Relaxed structures: P63/mmc MoS2(0001) on Fm-3m NaCl(100)

5 cells of MoS2(0001) on 3 of NaCl(100), with [1-100] along [001]; the film is strained by +4.9% and +1.0% in the plane and −0.9% along its normal. The learned potential PET-MAD placed the film on the substrate, for up to three pairs of terminations. DFT then relaxed up to 6 Å on each side of the interface, with the rest of the substrate held and the rest of the film rigid, and the same atoms of each slab alone.

The interface (21 Cl, 20 Mo, 21 Na and 40 S atoms), relaxed in r2SCAN+rVV10:
102
Lattice="3.9255 3.9255 0 -7.8509 3.9255 0 0 0 56" pbc="T T F"
Cl -1.96 1.96 7.302
Cl -5.885 5.886 7.302
Cl -1.96 5.886 7.302
Na -7.848 3.925 7.408
Na -3.922 3.925 7.408
Na 0.003 3.925 7.408
Na -1.952 1.968 10.116
Cl -7.848 3.925 10.148
Cl -3.923 3.925 10.148
Cl 0.003 3.925 10.148
Na -5.877 5.893 10.116
Na -1.952 5.893 10.116
Na 0 0 12.915
Cl -1.963 1.963 12.915
Cl 1.963 1.963 12.915
Na -3.925 3.925 12.915
Na 0 3.925 12.915
Cl -1.963 5.888 12.915
Cl 0 0 15.69
Na -1.963 1.963 15.69
Na 1.963 1.963 15.69
Cl -3.925 3.925 15.69
Cl 0 3.925 15.69
Na -1.963 5.888 15.69
Na 0 0 18.466
Cl -1.963 1.963 18.466
Cl 1.963 1.963 18.466
Na -3.925 3.925 18.466
Na 0 3.925 18.466
Cl -1.963 5.888 18.466
Cl -3.927 3.928 21.245
Cl 0.002 3.93 21.245
Cl 3.919 3.922 21.245
Na -1.961 1.968 21.257
Na 1.956 1.959 21.256
Na -1.963 5.891 21.258
Na -3.927 3.929 23.997
Na 0.006 3.936 23.996
Na 3.909 3.914 23.996
Cl 1.942 1.947 24.057
Cl -1.953 1.977 24.051
Cl -1.964 5.893 24.054
S -0.066 2.025 27.274
S -5.557 3.597 27.276
S -2.424 4.37 27.274
S 0.711 5.157 27.274
S -4.768 6.741 27.278
Mo -1.892 2.55 28.799
Mo 1.251 3.339 28.801
Mo -7.381 4.128 28.805
Mo -4.242 4.911 28.803
Mo -1.108 5.692 28.799
S -0.066 2.025 30.327
S -5.558 3.593 30.328
S -2.421 4.375 30.326
S 0.717 5.161 30.326
S -4.774 6.736 30.328
S -1.866 2.581 33.425
S 1.274 3.366 33.425
S -7.362 4.151 33.425
S -4.222 4.936 33.425
S -1.081 5.721 33.425
Mo -0.042 2.049 34.956
Mo -5.538 3.619 34.956
Mo -2.398 4.404 34.956
Mo 0.743 5.19 34.956
Mo -4.753 6.76 34.956
S -1.868 2.579 36.488
S 1.272 3.364 36.488
S -7.364 4.149 36.488
S -4.223 4.935 36.488
S -1.083 5.72 36.488
S -0.036 2.054 39.579
S -5.532 3.625 39.579
S -2.391 4.41 39.579
S 0.749 5.195 39.579
S -4.747 6.765 39.579
Mo -1.86 2.586 41.109
Mo 1.281 3.371 41.109
Mo -7.356 4.156 41.109
Mo -4.215 4.941 41.109
Mo -1.075 5.726 41.109
S -0.035 2.054 42.639
S -5.531 3.624 42.639
S -2.391 4.409 42.639
S 0.75 5.194 42.639
S -4.746 6.764 42.639
S -1.867 2.589 45.687
S 1.274 3.374 45.687
S -7.362 4.159 45.687
S -4.222 4.944 45.687
S -1.081 5.729 45.687
Mo -0.042 2.056 47.219
Mo -5.538 3.626 47.219
Mo -2.398 4.411 47.219
Mo 0.743 5.196 47.219
Mo -4.753 6.766 47.219
S -1.866 2.587 48.751
S 1.274 3.372 48.751
S -7.362 4.157 48.751
S -4.221 4.942 48.751
S -1.081 5.727 48.751

The strained slab of P63/mmc MoS2(0001) alone (20 Mo and 40 S atoms), relaxed in r2SCAN+rVV10:
60
Lattice="3.9255 3.9255 0 -7.8509 3.9255 0 0 0 34.56" pbc="T T F"
S -0.071 2.017 6.553
S -5.566 3.587 6.553
S -2.426 4.372 6.553
S 0.715 5.158 6.553
S -4.781 6.728 6.553
Mo -1.895 2.548 8.078
Mo 1.246 3.333 8.078
Mo -7.39 4.118 8.078
Mo -4.25 4.903 8.078
Mo -1.11 5.689 8.078
S -0.071 2.017 9.604
S -5.567 3.587 9.604
S -2.426 4.372 9.604
S 0.714 5.157 9.604
S -4.781 6.727 9.604
S -1.893 2.55 12.672
S 1.247 3.335 12.672
S -7.389 4.12 12.672
S -4.249 4.905 12.672
S -1.108 5.691 12.672
Mo -0.069 2.019 14.203
Mo -5.565 3.589 14.203
Mo -2.424 4.374 14.203
Mo 0.716 5.159 14.203
Mo -4.78 6.729 14.203
S -1.895 2.549 15.735
S 1.246 3.334 15.735
S -7.39 4.119 15.735
S -4.25 4.904 15.735
S -1.11 5.689 15.735
S -0.063 2.024 18.826
S -5.559 3.594 18.826
S -2.418 4.379 18.826
S 0.722 5.164 18.826
S -4.773 6.735 18.826
Mo -1.887 2.556 20.356
Mo 1.254 3.341 20.356
Mo -7.382 4.126 20.356
Mo -4.242 4.911 20.356
Mo -1.102 5.696 20.356
S -0.062 2.023 21.886
S -5.558 3.594 21.886
S -2.417 4.379 21.886
S 0.723 5.164 21.886
S -4.773 6.734 21.886
S -1.893 2.558 24.934
S 1.247 3.344 24.934
S -7.389 4.129 24.934
S -4.249 4.914 24.934
S -1.108 5.699 24.934
Mo -0.069 2.025 26.466
Mo -5.565 3.595 26.466
Mo -2.424 4.381 26.466
Mo 0.716 5.166 26.466
Mo -4.779 6.736 26.466
S -1.893 2.557 27.998
S 1.248 3.342 27.998
S -7.389 4.127 27.998
S -4.248 4.912 27.998
S -1.108 5.697 27.998
